Relaxed structures: Fm-3m ScN(100) on F-43m ZrCoBi(100)

4 cells of ScN(100) on 2 of ZrCoBi(100), with [01-1] along [001]; the film is strained by −3.2% and −3.2% in the plane and +1.7% along its normal. The learned potential PET-MAD placed the film on the substrate, for up to three pairs of terminations. DFT then relaxed up to 6 Å on each side of the interface, with the rest of the substrate held and the rest of the film rigid, and the same atoms of each slab alone.

The interface (16 Bi, 16 Co, 40 N, 40 Sc and 16 Zr atoms), relaxed in r2SCAN+rVV10:
128
Lattice="4.361 4.361 0 -4.361 4.361 0 0 0 60.48" pbc="T T F"
Co 0.001 6.55 7.01
Bi 0.001 0.213 7.997
Bi 0.002 4.162 7.999
Zr -1.974 6.549 8.35
Zr 1.978 6.55 8.349
Co -2.178 4.366 9.754
Co 2.185 4.367 9.754
Zr 0.001 4.372 11.215
Zr 0 8.719 11.213
Bi -2.176 2.185 11.319
Bi 2.175 2.185 11.32
Co 0 2.18 12.81
Co 0 6.542 12.81
Bi 0 0 14.352
Zr -2.18 2.18 14.352
Zr 2.18 2.18 14.352
Bi 0 4.361 14.352
Co -2.18 4.361 15.893
Co 2.18 4.361 15.893
Zr 0 0 17.435
Bi -2.18 2.18 17.435
Bi 2.18 2.18 17.435
Zr 0 4.361 17.435
Co 0 2.18 18.977
Co 0 6.542 18.977
Bi 0 0 20.519
Zr -2.18 2.18 20.519
Zr 2.18 2.18 20.519
Bi 0 4.361 20.519
Co -2.18 4.361 22.061
Co 2.18 4.361 22.061
Zr 0 0 23.603
Bi -2.18 2.18 23.603
Bi 2.18 2.18 23.603
Zr 0 4.361 23.603
Co 0 2.18 25.145
Co 0 6.542 25.145
Bi 0 4.377 26.649
Bi 0 8.707 26.649
Zr -2.163 2.181 26.708
Zr 2.162 2.181 26.708
Co -2.188 4.36 28.199
Co 2.187 4.36 28.199
Zr -0.001 0.167 29.663
Zr -0.001 4.187 29.657
Bi -2.025 6.538 29.856
Bi 2.022 6.538 29.855
Co -0.002 2.23 31.15
N -0.002 2.293 33.034
Sc -2.196 2.293 33.081
Sc 2.191 2.293 33.081
Sc -0.002 0.072 33.217
N -2.183 4.471 33.19
Sc -0.002 4.51 33.203
N 2.178 4.471 33.19
N -0.002 6.657 33.175
N -0.002 0.116 35.369
N -2.175 2.292 35.401
Sc -0.002 2.293 35.405
N 2.17 2.292 35.401
Sc -2.182 4.473 35.389
N -0.002 4.468 35.364
Sc 2.177 4.473 35.389
Sc -0.002 6.652 35.41
Sc -0.003 0.111 37.686
Sc -2.182 2.292 37.661
N -0.002 2.293 37.653
Sc 2.177 2.292 37.661
N -2.183 4.473 37.678
Sc -0.002 4.473 37.687
N 2.178 4.473 37.678
N -0.002 6.653 37.663
N -0.002 0.112 39.948
N -2.183 2.292 39.948
Sc -0.002 2.292 39.948
N 2.178 2.292 39.948
Sc -2.183 4.473 39.948
N -0.002 4.473 39.948
Sc 2.178 4.473 39.948
Sc -0.002 6.653 39.948
Sc -0.002 0.112 42.237
Sc -2.183 2.292 42.237
N -0.002 2.292 42.237
Sc 2.178 2.292 42.237
N -2.183 4.473 42.237
Sc -0.002 4.473 42.237
N 2.178 4.473 42.237
N -0.002 6.653 42.237
N -0.002 0.112 44.526
N -2.183 2.292 44.526
Sc -0.002 2.292 44.526
N 2.178 2.292 44.526
Sc -2.183 4.473 44.526
N -0.002 4.473 44.526
Sc 2.178 4.473 44.526
Sc -0.002 6.653 44.526
Sc -0.002 0.112 46.815
Sc -2.183 2.292 46.815
N -0.002 2.292 46.815
Sc 2.178 2.292 46.815
N -2.183 4.473 46.815
Sc -0.002 4.473 46.815
N 2.178 4.473 46.815
N -0.002 6.653 46.815
N -0.002 0.112 49.104
N -2.183 2.292 49.104
Sc -0.002 2.292 49.104
N 2.178 2.292 49.104
Sc -2.183 4.473 49.104
N -0.002 4.473 49.104
Sc 2.178 4.473 49.104
Sc -0.002 6.653 49.104
Sc 0 0.112 51.349
Sc -2.181 2.292 51.349
Sc 2.18 2.292 51.349
Sc 0 4.473 51.349
N -0.002 2.293 51.364
N -2.183 4.473 51.364
N 2.178 4.473 51.364
N -0.002 6.654 51.364
N -0.001 0.112 53.588
N -2.182 2.292 53.588
Sc -0.002 2.29 53.564
N 2.179 2.292 53.588
Sc -2.182 4.471 53.564
N -0.001 4.473 53.588
Sc 2.179 4.471 53.564
Sc -0.002 6.652 53.564

The strained slab of Fm-3m ScN(100) alone (40 N and 40 Sc atoms), relaxed in r2SCAN+rVV10:
80
Lattice="4.361 4.361 0 -4.361 4.361 0 0 0 33.6" pbc="T T F"
Sc -0.003 0.114 6.563
Sc -2.184 2.294 6.563
N -0.003 2.295 6.562
Sc 2.177 2.294 6.563
N -2.184 4.475 6.562
Sc -0.004 4.474 6.563
N 2.177 4.475 6.562
N -0.004 6.656 6.562
N -0.004 0.114 8.786
N -2.184 2.294 8.786
Sc -0.004 2.294 8.792
N 2.177 2.294 8.786
Sc -2.184 4.475 8.792
N -0.004 4.475 8.786
Sc 2.177 4.475 8.793
Sc -0.004 6.655 8.793
Sc -0.004 0.114 11.072
Sc -2.184 2.294 11.072
N -0.003 2.294 11.072
Sc 2.177 2.294 11.072
N -2.184 4.475 11.072
Sc -0.004 4.475 11.072
N 2.177 4.475 11.072
N -0.003 6.655 11.071
N -0.004 0.114 13.346
N -2.184 2.294 13.346
Sc -0.003 2.294 13.346
N 2.177 2.294 13.346
Sc -2.184 4.475 13.346
N -0.004 4.475 13.346
Sc 2.177 4.475 13.346
Sc -0.003 6.655 13.346
Sc -0.004 0.114 15.635
Sc -2.184 2.294 15.635
N -0.003 2.294 15.635
Sc 2.177 2.294 15.635
N -2.184 4.475 15.635
Sc -0.004 4.475 15.635
N 2.177 4.475 15.635
N -0.003 6.655 15.635
N -0.004 0.114 17.924
N -2.184 2.294 17.924
Sc -0.003 2.294 17.924
N 2.177 2.294 17.924
Sc -2.184 4.475 17.924
N -0.004 4.475 17.924
Sc 2.177 4.475 17.924
Sc -0.003 6.655 17.924
Sc -0.004 0.114 20.213
Sc -2.184 2.294 20.213
N -0.003 2.294 20.213
Sc 2.177 2.294 20.213
N -2.184 4.475 20.213
Sc -0.004 4.475 20.213
N 2.177 4.475 20.213
N -0.003 6.655 20.213
N -0.004 0.114 22.502
N -2.184 2.294 22.502
Sc -0.003 2.294 22.502
N 2.177 2.294 22.502
Sc -2.184 4.475 22.502
N -0.004 4.475 22.502
Sc 2.177 4.475 22.502
Sc -0.003 6.655 22.502
Sc -0.001 0.114 24.746
Sc -2.182 2.294 24.746
Sc 2.179 2.294 24.746
Sc -0.001 4.475 24.746
N -0.003 2.295 24.762
N -2.184 4.475 24.762
N 2.177 4.475 24.762
N -0.003 6.656 24.762
N -0.002 0.114 26.985
N -2.183 2.294 26.985
Sc -0.003 2.292 26.962
N 2.178 2.294 26.985
Sc -2.183 4.473 26.962
N -0.002 4.475 26.985
Sc 2.178 4.473 26.962
Sc -0.003 6.653 26.962
